Relaxed structures from a DFT study of these cases:
- a 2-atom Al cluster on Rh(111)
- a single Al adatom on Rh(111)
- a 3-atom Al cluster on Rh(111)
- a 4-atom Al cluster on Rh(111)
- a 5-atom Al cluster on Rh(111)
- a 6-atom Al cluster on Rh(111)

They can include metastable forms and reference structures, such as a clean host or a free molecule. Learned potentials proposed many of the starting structures, and made any amorphous part.

A slab (Al4Rh64), relaxed in PBEsol with the first 32 atoms held:
68
Lattice="10.692 0 0 5.346 9.2596 0 0 0 25.047" pbc="T T F"
Rh 1.336 0.772 1.996
Rh 4.01 0.772 1.996
Rh 6.682 0.772 1.996
Rh 9.356 0.772 1.996
Rh 2.673 3.087 1.996
Rh 5.346 3.087 1.996
Rh 8.019 3.087 1.996
Rh 10.692 3.087 1.996
Rh 4.01 5.401 1.996
Rh 6.682 5.401 1.996
Rh 9.356 5.401 1.996
Rh 12.028 5.401 1.996
Rh 5.346 7.716 1.996
Rh 8.019 7.716 1.996
Rh 10.692 7.716 1.996
Rh 13.365 7.716 1.996
Rh 2.673 1.543 4.178
Rh 5.346 1.543 4.178
Rh 8.019 1.543 4.178
Rh 10.692 1.543 4.178
Rh 4.01 3.858 4.178
Rh 6.682 3.858 4.178
Rh 9.356 3.858 4.178
Rh 12.028 3.858 4.178
Rh 5.346 6.173 4.178
Rh 8.019 6.173 4.178
Rh 10.692 6.173 4.178
Rh 13.365 6.173 4.178
Rh 6.682 8.488 4.178
Rh 9.356 8.488 4.178
Rh 12.028 8.488 4.178
Rh 14.702 8.488 4.178
Rh 2.659 0.009 6.335
Rh 5.347 0.006 6.333
Rh 8.035 0.009 6.336
Rh 10.693 0.009 6.334
Rh 4.008 2.309 6.317
Rh 6.686 2.309 6.318
Rh 9.364 2.312 6.333
Rh 12.022 2.311 6.334
Rh 5.347 4.63 6.319
Rh 8.027 4.631 6.317
Rh 10.693 4.613 6.335
Rh 13.359 4.631 6.317
Rh 9.351 6.942 6.333
Rh 12.034 6.942 6.333
Rh 6.687 6.95 6.317
Rh 14.698 6.951 6.318
Rh 4.027 0.768 8.481
Rh 6.67 0.769 8.481
Rh 2.733 3.121 8.489
Rh 5.348 3.087 8.466
Rh 7.963 3.122 8.49
Rh 4.011 5.402 8.466
Rh 6.685 5.402 8.466
Rh 9.353 5.418 8.481
Rh 12.035 5.418 8.481
Rh 5.348 7.65 8.49
Rh 8.032 7.706 8.481
Rh 10.694 7.717 8.472
Rh 13.357 7.707 8.481
Rh 1.378 0.75 8.56
Rh 9.319 0.75 8.562
Rh 10.694 3.133 8.56
Al 1.553 2.44 10.422
Al 9.144 2.442 10.422
Al 5.35 9.013 10.422
Al 10.693 1.543 12.298

A slab (Al4Rh64), relaxed in PBEsol with the first 32 atoms held:
68
Lattice="10.692 0 0 5.346 9.2596 0 0 0 25.047" pbc="T T F"
Rh 1.336 0.772 1.996
Rh 4.01 0.772 1.996
Rh 6.682 0.772 1.996
Rh 9.356 0.772 1.996
Rh 2.673 3.087 1.996
Rh 5.346 3.087 1.996
Rh 8.019 3.087 1.996
Rh 10.692 3.087 1.996
Rh 4.01 5.401 1.996
Rh 6.682 5.401 1.996
Rh 9.356 5.401 1.996
Rh 12.028 5.401 1.996
Rh 5.346 7.716 1.996
Rh 8.019 7.716 1.996
Rh 10.692 7.716 1.996
Rh 13.365 7.716 1.996
Rh 2.673 1.543 4.178
Rh 5.346 1.543 4.178
Rh 8.019 1.543 4.178
Rh 10.692 1.543 4.178
Rh 4.01 3.858 4.178
Rh 6.682 3.858 4.178
Rh 9.356 3.858 4.178
Rh 12.028 3.858 4.178
Rh 5.346 6.173 4.178
Rh 8.019 6.173 4.178
Rh 10.692 6.173 4.178
Rh 13.365 6.173 4.178
Rh 6.682 8.488 4.178
Rh 9.356 8.488 4.178
Rh 12.028 8.488 4.178
Rh 14.702 8.488 4.178
Rh 4.01 2.31 6.321
Rh 6.695 2.308 6.306
Rh 12.017 2.308 6.306
Rh 5.351 4.632 6.322
Rh 8.026 4.627 6.327
Rh 10.686 4.627 6.327
Rh 13.361 4.632 6.321
Rh 6.684 6.952 6.327
Rh 12.028 6.952 6.327
Rh 14.702 6.958 6.306
Rh 8.014 9.255 6.327
Rh 10.699 9.256 6.327
Rh 8.03 0.006 6.351
Rh 10.682 0.006 6.351
Rh 9.356 2.303 6.351
Rh 9.356 6.945 6.353
Rh 1.398 0.807 8.493
Rh 4.011 0.773 8.476
Rh 6.624 0.806 8.493
Rh 2.684 3.093 8.463
Rh 5.337 3.092 8.464
Rh 7.96 3.121 8.493
Rh 10.753 3.122 8.493
Rh 4.01 5.39 8.464
Rh 6.682 5.401 8.475
Rh 9.356 5.405 8.501
Rh 12.03 5.402 8.476
Rh 5.346 7.647 8.493
Rh 13.366 7.648 8.493
Rh 8.023 7.715 8.501
Rh 10.689 7.715 8.499
Rh 9.357 0.773 8.672
Al 9.356 2.691 10.409
Al 5.672 9.072 10.409
Al 13.047 9.076 10.409
Al 9.361 0.775 12.133

A slab (Al4Rh64, net moment 2.5 μB), relaxed in r2SCAN+rVV10 with the first 32 atoms held:
68
Lattice="10.7147 0 0 5.3573 9.2792 0 0 0 25.1" pbc="T T F"
Rh 1.339 0.774 2
Rh 4.019 0.774 2
Rh 6.696 0.774 2
Rh 9.376 0.774 2
Rh 2.679 3.093 2
Rh 5.357 3.093 2
Rh 8.036 3.093 2
Rh 10.715 3.093 2
Rh 4.019 5.412 2
Rh 6.696 5.412 2
Rh 9.376 5.412 2
Rh 12.054 5.412 2
Rh 5.357 7.732 2
Rh 8.036 7.732 2
Rh 10.715 7.732 2
Rh 13.393 7.732 2
Rh 2.679 1.546 4.187
Rh 5.357 1.546 4.187
Rh 8.036 1.546 4.187
Rh 10.715 1.546 4.187
Rh 4.019 3.866 4.187
Rh 6.696 3.866 4.187
Rh 9.376 3.866 4.187
Rh 12.054 3.866 4.187
Rh 5.357 6.186 4.187
Rh 8.036 6.186 4.187
Rh 10.715 6.186 4.187
Rh 13.393 6.186 4.187
Rh 6.696 8.506 4.187
Rh 9.376 8.506 4.187
Rh 12.054 8.506 4.187
Rh 14.733 8.506 4.187
Rh 2.68 0.004 6.337
Rh 5.364 -0.001 6.347
Rh 4.011 2.316 6.339
Rh 6.702 2.316 6.347
Rh 9.386 2.318 6.332
Rh 5.354 4.645 6.343
Rh 8.032 4.634 6.349
Rh 10.73 4.639 6.342
Rh 13.391 4.645 6.341
Rh 12.053 6.949 6.336
Rh 6.698 6.958 6.328
Rh 13.398 9.27 6.346
Rh 10.702 0.001 6.357
Rh 1.338 2.318 6.351
Rh 9.377 6.963 6.351
Rh 14.732 6.968 6.355
Rh 4.024 0.771 8.495
Rh 9.366 0.822 8.546
Rh 2.731 3.115 8.544
Rh 5.358 3.095 8.495
Rh 8.026 3.11 8.503
Rh 10.655 3.137 8.54
Rh 6.707 5.408 8.496
Rh 9.372 5.418 8.502
Rh 12.042 5.41 8.507
Rh 8.051 7.723 8.496
Rh 10.696 7.728 8.503
Rh 13.344 7.707 8.547
Rh 1.374 0.748 8.572
Rh 6.641 0.805 8.565
Rh 4.024 5.362 8.569
Rh 5.409 7.709 8.568
Al 7.962 0.028 10.401
Al 12.077 2.409 10.37
Al 4.004 6.896 10.411
Al 0.011 0.01 10.467

A slab (Al4Rh64), relaxed in RPBE with the first 32 atoms held:
68
Lattice="10.9002 0 0 5.4501 9.4399 0 0 0 25.5347" pbc="T T F"
Rh 1.362 0.787 2.035
Rh 4.088 0.787 2.035
Rh 6.812 0.787 2.035
Rh 9.538 0.787 2.035
Rh 2.725 3.147 2.035
Rh 5.45 3.147 2.035
Rh 8.175 3.147 2.035
Rh 10.9 3.147 2.035
Rh 4.088 5.506 2.035
Rh 6.812 5.506 2.035
Rh 9.538 5.506 2.035
Rh 12.262 5.506 2.035
Rh 5.45 7.866 2.035
Rh 8.175 7.866 2.035
Rh 10.9 7.866 2.035
Rh 13.625 7.866 2.035
Rh 2.725 1.573 4.259
Rh 5.45 1.573 4.259
Rh 8.175 1.573 4.259
Rh 10.9 1.573 4.259
Rh 4.088 3.933 4.259
Rh 6.812 3.933 4.259
Rh 9.538 3.933 4.259
Rh 12.262 3.933 4.259
Rh 5.45 6.293 4.259
Rh 8.175 6.293 4.259
Rh 10.9 6.293 4.259
Rh 13.625 6.293 4.259
Rh 6.812 8.653 4.259
Rh 9.538 8.653 4.259
Rh 12.262 8.653 4.259
Rh 14.988 8.653 4.259
Rh 2.724 0.006 6.439
Rh 5.459 0.001 6.449
Rh 4.079 2.358 6.442
Rh 6.817 2.354 6.449
Rh 9.549 2.357 6.436
Rh 5.444 4.726 6.446
Rh 8.171 4.714 6.445
Rh 10.916 4.717 6.441
Rh 13.624 4.725 6.449
Rh 6.811 7.08 6.432
Rh 9.54 7.084 6.444
Rh 12.265 7.071 6.437
Rh 10.886 0.001 6.459
Rh 1.361 2.357 6.458
Rh 14.987 7.09 6.461
Rh 13.632 9.431 6.452
Rh 4.094 0.784 8.629
Rh 5.451 3.148 8.629
Rh 8.163 3.167 8.636
Rh 6.824 5.5 8.628
Rh 9.532 5.513 8.628
Rh 12.248 5.504 8.643
Rh 8.195 7.854 8.627
Rh 10.88 7.86 8.633
Rh 1.4 0.755 8.718
Rh 6.758 0.819 8.712
Rh 9.528 0.842 8.691
Rh 2.777 3.167 8.692
Rh 10.839 3.196 8.683
Rh 4.095 5.457 8.718
Rh 5.508 7.842 8.713
Rh 13.57 7.838 8.696
Al 12.277 2.438 10.542
Al 0.007 0.012 10.637
Al 8.108 0.027 10.574
Al 4.078 7.026 10.583

A slab (Al4Rh64, net moment 1.9 μB), relaxed in r2SCAN+rVV10 with the first 32 atoms held:
68
Lattice="10.7147 0 0 5.3573 9.2792 0 0 0 25.1" pbc="T T F"
Rh 1.339 0.774 2
Rh 4.019 0.774 2
Rh 6.696 0.774 2
Rh 9.376 0.774 2
Rh 2.679 3.093 2
Rh 5.357 3.093 2
Rh 8.036 3.093 2
Rh 10.715 3.093 2
Rh 4.019 5.412 2
Rh 6.696 5.412 2
Rh 9.376 5.412 2
Rh 12.054 5.412 2
Rh 5.357 7.732 2
Rh 8.036 7.732 2
Rh 10.715 7.732 2
Rh 13.393 7.732 2
Rh 2.679 1.546 4.187
Rh 5.357 1.546 4.187
Rh 8.036 1.546 4.187
Rh 10.715 1.546 4.187
Rh 4.019 3.866 4.187
Rh 6.696 3.866 4.187
Rh 9.376 3.866 4.187
Rh 12.054 3.866 4.187
Rh 5.357 6.186 4.187
Rh 8.036 6.186 4.187
Rh 10.715 6.186 4.187
Rh 13.393 6.186 4.187
Rh 6.696 8.506 4.187
Rh 9.376 8.506 4.187
Rh 12.054 8.506 4.187
Rh 14.733 8.506 4.187
Rh 10.714 0.008 6.345
Rh 4.016 2.312 6.333
Rh 6.698 2.312 6.333
Rh 9.382 2.315 6.345
Rh 12.047 2.316 6.345
Rh 5.357 4.639 6.337
Rh 8.043 4.641 6.333
Rh 13.385 4.641 6.333
Rh 6.702 6.965 6.333
Rh 14.727 6.965 6.333
Rh 2.665 0.007 6.354
Rh 5.357 0.005 6.354
Rh 8.049 0.007 6.353
Rh 10.714 4.624 6.354
Rh 9.371 6.957 6.354
Rh 12.058 6.956 6.354
Rh 4.03 0.77 8.508
Rh 6.683 0.77 8.508
Rh 2.736 3.126 8.516
Rh 5.357 3.093 8.492
Rh 7.978 3.126 8.515
Rh 4.017 5.412 8.492
Rh 6.696 5.412 8.492
Rh 9.37 5.425 8.508
Rh 12.058 5.424 8.508
Rh 5.357 7.666 8.515
Rh 8.044 7.723 8.508
Rh 10.714 7.732 8.506
Rh 13.384 7.722 8.508
Rh 1.375 0.752 8.585
Rh 9.338 0.752 8.585
Rh 10.714 3.134 8.585
Al 1.551 2.442 10.437
Al 9.162 2.443 10.437
Al 5.358 9.033 10.437
Al 10.713 1.546 12.298

A slab (Al4Rh64), relaxed in RPBE with the first 32 atoms held:
68
Lattice="10.9002 0 0 5.4501 9.4399 0 0 0 25.5347" pbc="T T F"
Rh 1.362 0.787 2.035
Rh 4.088 0.787 2.035
Rh 6.812 0.787 2.035
Rh 9.538 0.787 2.035
Rh 2.725 3.147 2.035
Rh 5.45 3.147 2.035
Rh 8.175 3.147 2.035
Rh 10.9 3.147 2.035
Rh 4.088 5.506 2.035
Rh 6.812 5.506 2.035
Rh 9.538 5.506 2.035
Rh 12.262 5.506 2.035
Rh 5.45 7.866 2.035
Rh 8.175 7.866 2.035
Rh 10.9 7.866 2.035
Rh 13.625 7.866 2.035
Rh 2.725 1.573 4.259
Rh 5.45 1.573 4.259
Rh 8.175 1.573 4.259
Rh 10.9 1.573 4.259
Rh 4.088 3.933 4.259
Rh 6.812 3.933 4.259
Rh 9.538 3.933 4.259
Rh 12.262 3.933 4.259
Rh 5.45 6.293 4.259
Rh 8.175 6.293 4.259
Rh 10.9 6.293 4.259
Rh 13.625 6.293 4.259
Rh 6.812 8.653 4.259
Rh 9.538 8.653 4.259
Rh 12.262 8.653 4.259
Rh 14.988 8.653 4.259
Rh 4.083 2.354 6.436
Rh 6.817 2.354 6.436
Rh 5.45 4.72 6.436
Rh 8.182 4.719 6.436
Rh 13.618 4.719 6.436
Rh 6.816 7.086 6.436
Rh 14.985 7.086 6.436
Rh 2.709 0.009 6.453
Rh 5.45 0.006 6.451
Rh 8.191 0.009 6.453
Rh 10.9 0.009 6.451
Rh 9.546 2.355 6.451
Rh 12.255 2.355 6.45
Rh 10.9 4.701 6.453
Rh 9.532 7.077 6.45
Rh 12.268 7.077 6.45
Rh 4.102 0.783 8.639
Rh 6.797 0.783 8.639
Rh 5.449 3.147 8.624
Rh 4.088 5.506 8.624
Rh 6.812 5.506 8.624
Rh 9.533 5.521 8.639
Rh 12.267 5.521 8.639
Rh 8.186 7.855 8.639
Rh 10.9 7.866 8.632
Rh 13.614 7.855 8.639
Rh 1.405 0.762 8.732
Rh 9.495 0.762 8.731
Rh 2.782 3.18 8.668
Rh 8.117 3.179 8.667
Rh 10.9 3.195 8.732
Rh 5.45 7.8 8.667
Al 1.559 2.473 10.608
Al 9.34 2.474 10.608
Al 5.45 9.212 10.608
Al 10.899 1.573 12.524

A slab (Al5Rh64), relaxed in PBEsol with the first 32 atoms held:
69
Lattice="10.692 0 0 5.346 9.2596 0 0 0 25.047" pbc="T T F"
Rh 1.336 0.772 1.996
Rh 4.01 0.772 1.996
Rh 6.682 0.772 1.996
Rh 9.356 0.772 1.996
Rh 2.673 3.087 1.996
Rh 5.346 3.087 1.996
Rh 8.019 3.087 1.996
Rh 10.692 3.087 1.996
Rh 4.01 5.401 1.996
Rh 6.682 5.401 1.996
Rh 9.356 5.401 1.996
Rh 12.028 5.401 1.996
Rh 5.346 7.716 1.996
Rh 8.019 7.716 1.996
Rh 10.692 7.716 1.996
Rh 13.365 7.716 1.996
Rh 2.673 1.543 4.178
Rh 5.346 1.543 4.178
Rh 8.019 1.543 4.178
Rh 10.692 1.543 4.178
Rh 4.01 3.858 4.178
Rh 6.682 3.858 4.178
Rh 9.356 3.858 4.178
Rh 12.028 3.858 4.178
Rh 5.346 6.173 4.178
Rh 8.019 6.173 4.178
Rh 10.692 6.173 4.178
Rh 13.365 6.173 4.178
Rh 6.682 8.488 4.178
Rh 9.356 8.488 4.178
Rh 12.028 8.488 4.178
Rh 14.702 8.488 4.178
Rh 2.673 0.002 6.319
Rh 5.351 0.004 6.33
Rh 10.687 0.003 6.327
Rh 4.004 2.314 6.326
Rh 6.69 2.311 6.333
Rh 9.36 2.316 6.329
Rh 12.023 2.313 6.337
Rh 5.345 4.635 6.326
Rh 8.018 4.623 6.33
Rh 10.699 4.633 6.322
Rh 13.362 4.631 6.333
Rh 6.681 6.944 6.319
Rh 9.356 6.944 6.33
Rh 12.03 6.937 6.322
Rh 14.7 6.95 6.337
Rh 13.367 9.255 6.329
Rh 1.382 0.743 8.54
Rh 4.013 0.768 8.472
Rh 6.628 0.797 8.534
Rh 9.345 0.777 8.512
Rh 2.719 3.105 8.535
Rh 5.34 3.09 8.47
Rh 7.969 3.121 8.534
Rh 10.687 3.14 8.534
Rh 4.017 5.352 8.535
Rh 6.688 5.4 8.472
Rh 9.351 5.419 8.476
Rh 12.017 5.408 8.481
Rh 5.394 7.692 8.54
Rh 8.037 7.706 8.474
Rh 10.674 7.711 8.476
Rh 13.316 7.694 8.534
Al 1.405 2.367 10.404
Al 9.299 2.432 10.434
Al 3.998 6.86 10.404
Al 13.235 9.25 10.434
Al 5.414 9.22 10.472

A slab (Al5Rh64), relaxed in PBEsol with the first 32 atoms held:
69
Lattice="10.692 0 0 5.346 9.2596 0 0 0 25.047" pbc="T T F"
Rh 1.336 0.772 1.996
Rh 4.01 0.772 1.996
Rh 6.682 0.772 1.996
Rh 9.356 0.772 1.996
Rh 2.673 3.087 1.996
Rh 5.346 3.087 1.996
Rh 8.019 3.087 1.996
Rh 10.692 3.087 1.996
Rh 4.01 5.401 1.996
Rh 6.682 5.401 1.996
Rh 9.356 5.401 1.996
Rh 12.028 5.401 1.996
Rh 5.346 7.716 1.996
Rh 8.019 7.716 1.996
Rh 10.692 7.716 1.996
Rh 13.365 7.716 1.996
Rh 2.673 1.543 4.178
Rh 5.346 1.543 4.178
Rh 8.019 1.543 4.178
Rh 10.692 1.543 4.178
Rh 4.01 3.858 4.178
Rh 6.682 3.858 4.178
Rh 9.356 3.858 4.178
Rh 12.028 3.858 4.178
Rh 5.346 6.173 4.178
Rh 8.019 6.173 4.178
Rh 10.692 6.173 4.178
Rh 13.365 6.173 4.178
Rh 6.682 8.488 4.178
Rh 9.356 8.488 4.178
Rh 12.028 8.488 4.178
Rh 14.702 8.488 4.178
Rh 2.675 0.005 6.331
Rh 5.363 0.001 6.347
Rh 8.017 0.005 6.335
Rh 10.682 0.006 6.326
Rh 4.009 2.309 6.318
Rh 6.688 2.309 6.334
Rh 9.35 2.318 6.335
Rh 12.024 2.319 6.325
Rh 5.354 4.631 6.318
Rh 8.029 4.612 6.333
Rh 10.688 4.629 6.334
Rh 13.359 4.625 6.32
Rh 4.013 6.949 6.315
Rh 6.682 6.94 6.332
Rh 9.37 6.944 6.331
Rh 12.019 6.947 6.318
Rh 9.39 0.74 8.546
Rh 1.352 0.761 8.477
Rh 3.993 0.769 8.48
Rh 2.676 3.081 8.469
Rh 5.283 3.12 8.483
Rh 8.007 3.123 8.544
Rh 10.724 3.063 8.54
Rh 4.017 5.404 8.465
Rh 6.669 5.417 8.485
Rh 12.088 5.425 8.501
Rh 9.293 5.45 8.515
Rh 5.358 7.708 8.476
Rh 8.014 7.725 8.471
Rh 10.682 7.718 8.494
Rh 13.373 7.661 8.483
Rh 6.65 0.758 8.587
Al 10.732 4.755 10.337
Al 6.469 2.493 10.425
Al 13.385 8.994 10.433
Al 9.456 2.296 10.467
Al 7.817 1.45 12.366

A slab (Al5Rh64), relaxed in PBEsol with the first 32 atoms held:
69
Lattice="10.692 0 0 5.346 9.2596 0 0 0 25.047" pbc="T T F"
Rh 1.336 0.772 1.996
Rh 4.01 0.772 1.996
Rh 6.682 0.772 1.996
Rh 9.356 0.772 1.996
Rh 2.673 3.087 1.996
Rh 5.346 3.087 1.996
Rh 8.019 3.087 1.996
Rh 10.692 3.087 1.996
Rh 4.01 5.401 1.996
Rh 6.682 5.401 1.996
Rh 9.356 5.401 1.996
Rh 12.028 5.401 1.996
Rh 5.346 7.716 1.996
Rh 8.019 7.716 1.996
Rh 10.692 7.716 1.996
Rh 13.365 7.716 1.996
Rh 2.673 1.543 4.178
Rh 5.346 1.543 4.178
Rh 8.019 1.543 4.178
Rh 10.692 1.543 4.178
Rh 4.01 3.858 4.178
Rh 6.682 3.858 4.178
Rh 9.356 3.858 4.178
Rh 12.028 3.858 4.178
Rh 5.346 6.173 4.178
Rh 8.019 6.173 4.178
Rh 10.692 6.173 4.178
Rh 13.365 6.173 4.178
Rh 6.682 8.488 4.178
Rh 9.356 8.488 4.178
Rh 12.028 8.488 4.178
Rh 14.702 8.488 4.178
Rh 2.674 0.01 6.331
Rh 5.361 0.009 6.343
Rh 8.016 0.006 6.336
Rh 10.683 0.012 6.334
Rh 1.34 2.319 6.329
Rh 4.016 2.309 6.309
Rh 6.686 2.309 6.336
Rh 9.345 2.308 6.318
Rh 5.347 4.631 6.321
Rh 8.024 4.616 6.333
Rh 10.697 4.63 6.329
Rh 13.361 4.627 6.336
Rh 4.011 6.945 6.32
Rh 6.678 6.942 6.333
Rh 9.364 6.94 6.331
Rh 12.027 6.953 6.309
Rh 1.356 0.747 8.487
Rh 9.392 0.749 8.55
Rh 4 0.765 8.479
Rh 2.694 3.065 8.523
Rh 5.294 3.12 8.486
Rh 8.018 3.129 8.55
Rh 10.702 3.092 8.499
Rh 4.02 5.407 8.478
Rh 6.68 5.416 8.481
Rh 9.344 5.43 8.487
Rh 12.021 5.43 8.523
Rh 5.357 7.707 8.481
Rh 8.019 7.716 8.468
Rh 10.682 7.711 8.479
Rh 13.368 7.655 8.486
Rh 6.651 0.753 8.581
Al 6.483 2.475 10.427
Al 12.031 3.86 10.381
Al 13.404 9.006 10.427
Al 9.503 2.4 10.46
Al 7.92 1.486 12.343

A slab (Al5Rh64, net moment 2.5 μB), relaxed in r2SCAN+rVV10 with the first 32 atoms held:
69
Lattice="10.7147 0 0 5.3573 9.2792 0 0 0 25.1" pbc="T T F"
Rh 1.339 0.774 2
Rh 4.019 0.774 2
Rh 6.696 0.774 2
Rh 9.376 0.774 2
Rh 2.679 3.093 2
Rh 5.357 3.093 2
Rh 8.036 3.093 2
Rh 10.715 3.093 2
Rh 4.019 5.412 2
Rh 6.696 5.412 2
Rh 9.376 5.412 2
Rh 12.054 5.412 2
Rh 5.357 7.732 2
Rh 8.036 7.732 2
Rh 10.715 7.732 2
Rh 13.393 7.732 2
Rh 2.679 1.546 4.187
Rh 5.357 1.546 4.187
Rh 8.036 1.546 4.187
Rh 10.715 1.546 4.187
Rh 4.019 3.866 4.187
Rh 6.696 3.866 4.187
Rh 9.376 3.866 4.187
Rh 12.054 3.866 4.187
Rh 5.357 6.186 4.187
Rh 8.036 6.186 4.187
Rh 10.715 6.186 4.187
Rh 13.393 6.186 4.187
Rh 6.696 8.506 4.187
Rh 9.376 8.506 4.187
Rh 12.054 8.506 4.187
Rh 14.733 8.506 4.187
Rh 2.681 0.001 6.332
Rh 5.362 0.004 6.346
Rh 10.709 0.003 6.34
Rh 4.013 2.318 6.341
Rh 9.38 2.322 6.34
Rh 5.356 4.645 6.342
Rh 8.035 4.633 6.346
Rh 10.723 4.644 6.337
Rh 13.391 4.641 6.347
Rh 12.054 6.949 6.337
Rh 6.697 6.957 6.332
Rh 13.394 9.273 6.34
Rh 6.706 2.314 6.351
Rh 12.048 2.318 6.353
Rh 9.376 6.959 6.355
Rh 14.731 6.965 6.353
Rh 4.022 0.77 8.493
Rh 9.362 0.781 8.526
Rh 5.349 3.098 8.494
Rh 6.701 5.411 8.493
Rh 9.371 5.429 8.504
Rh 12.045 5.418 8.5
Rh 8.052 7.723 8.5
Rh 10.698 7.728 8.504
Rh 1.385 0.743 8.567
Rh 6.64 0.8 8.566
Rh 2.724 3.113 8.571
Rh 7.985 3.128 8.566
Rh 10.709 3.145 8.56
Rh 4.023 5.364 8.571
Rh 5.406 7.708 8.567
Rh 13.345 7.711 8.56
Al 1.395 2.363 10.42
Al 9.322 2.425 10.446
Al 4.008 6.889 10.42
Al 13.276 9.273 10.446
Al 5.409 9.249 10.484

A slab (Al5Rh64), relaxed in RPBE with the first 32 atoms held:
69
Lattice="10.9002 0 0 5.4501 9.4399 0 0 0 25.5347" pbc="T T F"
Rh 1.362 0.787 2.035
Rh 4.088 0.787 2.035
Rh 6.812 0.787 2.035
Rh 9.538 0.787 2.035
Rh 2.725 3.147 2.035
Rh 5.45 3.147 2.035
Rh 8.175 3.147 2.035
Rh 10.9 3.147 2.035
Rh 4.088 5.506 2.035
Rh 6.812 5.506 2.035
Rh 9.538 5.506 2.035
Rh 12.262 5.506 2.035
Rh 5.45 7.866 2.035
Rh 8.175 7.866 2.035
Rh 10.9 7.866 2.035
Rh 13.625 7.866 2.035
Rh 2.725 1.573 4.259
Rh 5.45 1.573 4.259
Rh 8.175 1.573 4.259
Rh 10.9 1.573 4.259
Rh 4.088 3.933 4.259
Rh 6.812 3.933 4.259
Rh 9.538 3.933 4.259
Rh 12.262 3.933 4.259
Rh 5.45 6.293 4.259
Rh 8.175 6.293 4.259
Rh 10.9 6.293 4.259
Rh 13.625 6.293 4.259
Rh 6.812 8.653 4.259
Rh 9.538 8.653 4.259
Rh 12.262 8.653 4.259
Rh 14.988 8.653 4.259
Rh 2.725 0.003 6.435
Rh 5.457 0.006 6.448
Rh 10.895 0.003 6.443
Rh 4.08 2.36 6.446
Rh 9.543 2.36 6.446
Rh 5.446 4.726 6.446
Rh 8.174 4.711 6.448
Rh 10.909 4.722 6.439
Rh 6.81 7.078 6.434
Rh 9.539 7.079 6.447
Rh 12.265 7.071 6.439
Rh 13.628 9.435 6.445
Rh 6.822 2.354 6.455
Rh 12.256 2.358 6.458
Rh 13.623 4.721 6.455
Rh 14.986 7.087 6.458
Rh 4.093 0.784 8.627
Rh 5.44 3.152 8.629
Rh 6.818 5.503 8.627
Rh 9.532 5.525 8.633
Rh 12.252 5.513 8.636
Rh 8.195 7.855 8.63
Rh 10.881 7.862 8.633
Rh 1.412 0.752 8.71
Rh 6.756 0.812 8.711
Rh 9.527 0.793 8.671
Rh 2.768 3.164 8.72
Rh 8.124 3.182 8.711
Rh 10.892 3.204 8.708
Rh 4.093 5.461 8.72
Rh 5.505 7.841 8.71
Rh 13.571 7.845 8.708
Al 1.41 2.394 10.593
Al 9.484 2.459 10.619
Al 4.082 7.022 10.593
Al 13.513 9.436 10.619
Al 5.511 9.404 10.653

A slab (Al5Rh64, net moment 2.1 μB), relaxed in r2SCAN+rVV10 with the first 32 atoms held:
69
Lattice="10.7147 0 0 5.3573 9.2792 0 0 0 25.1" pbc="T T F"
Rh 1.339 0.774 2
Rh 4.019 0.774 2
Rh 6.696 0.774 2
Rh 9.376 0.774 2
Rh 2.679 3.093 2
Rh 5.357 3.093 2
Rh 8.036 3.093 2
Rh 10.715 3.093 2
Rh 4.019 5.412 2
Rh 6.696 5.412 2
Rh 9.376 5.412 2
Rh 12.054 5.412 2
Rh 5.357 7.732 2
Rh 8.036 7.732 2
Rh 10.715 7.732 2
Rh 13.393 7.732 2
Rh 2.679 1.546 4.187
Rh 5.357 1.546 4.187
Rh 8.036 1.546 4.187
Rh 10.715 1.546 4.187
Rh 4.019 3.866 4.187
Rh 6.696 3.866 4.187
Rh 9.376 3.866 4.187
Rh 12.054 3.866 4.187
Rh 5.357 6.186 4.187
Rh 8.036 6.186 4.187
Rh 10.715 6.186 4.187
Rh 13.393 6.186 4.187
Rh 6.696 8.506 4.187
Rh 9.376 8.506 4.187
Rh 12.054 8.506 4.187
Rh 14.733 8.506 4.187
Rh 8.034 0.004 6.348
Rh 10.706 0.006 6.34
Rh 4.018 2.313 6.335
Rh 6.701 2.314 6.344
Rh 9.37 2.323 6.347
Rh 12.05 2.323 6.343
Rh 5.366 4.642 6.336
Rh 8.048 4.622 6.346
Rh 10.711 4.639 6.348
Rh 13.387 4.634 6.336
Rh 4.022 6.963 6.33
Rh 9.391 6.959 6.349
Rh 12.044 6.963 6.331
Rh 2.68 0.004 6.355
Rh 5.372 0 6.364
Rh 6.696 6.955 6.354
Rh 1.353 0.764 8.503
Rh 4.005 0.773 8.51
Rh 2.684 3.09 8.493
Rh 5.297 3.126 8.517
Rh 4.024 5.416 8.49
Rh 6.685 5.426 8.512
Rh 12.114 5.438 8.531
Rh 9.314 5.459 8.544
Rh 5.367 7.726 8.503
Rh 8.033 7.739 8.504
Rh 10.71 7.735 8.517
Rh 13.4 7.679 8.517
Rh 9.409 0.743 8.569
Rh 6.667 0.76 8.609
Rh 8.021 3.127 8.561
Rh 10.744 3.07 8.573
Al 6.497 2.486 10.444
Al 10.759 4.759 10.352
Al 9.454 2.304 10.482
Al 13.416 9.032 10.451
Al 7.833 1.452 12.392
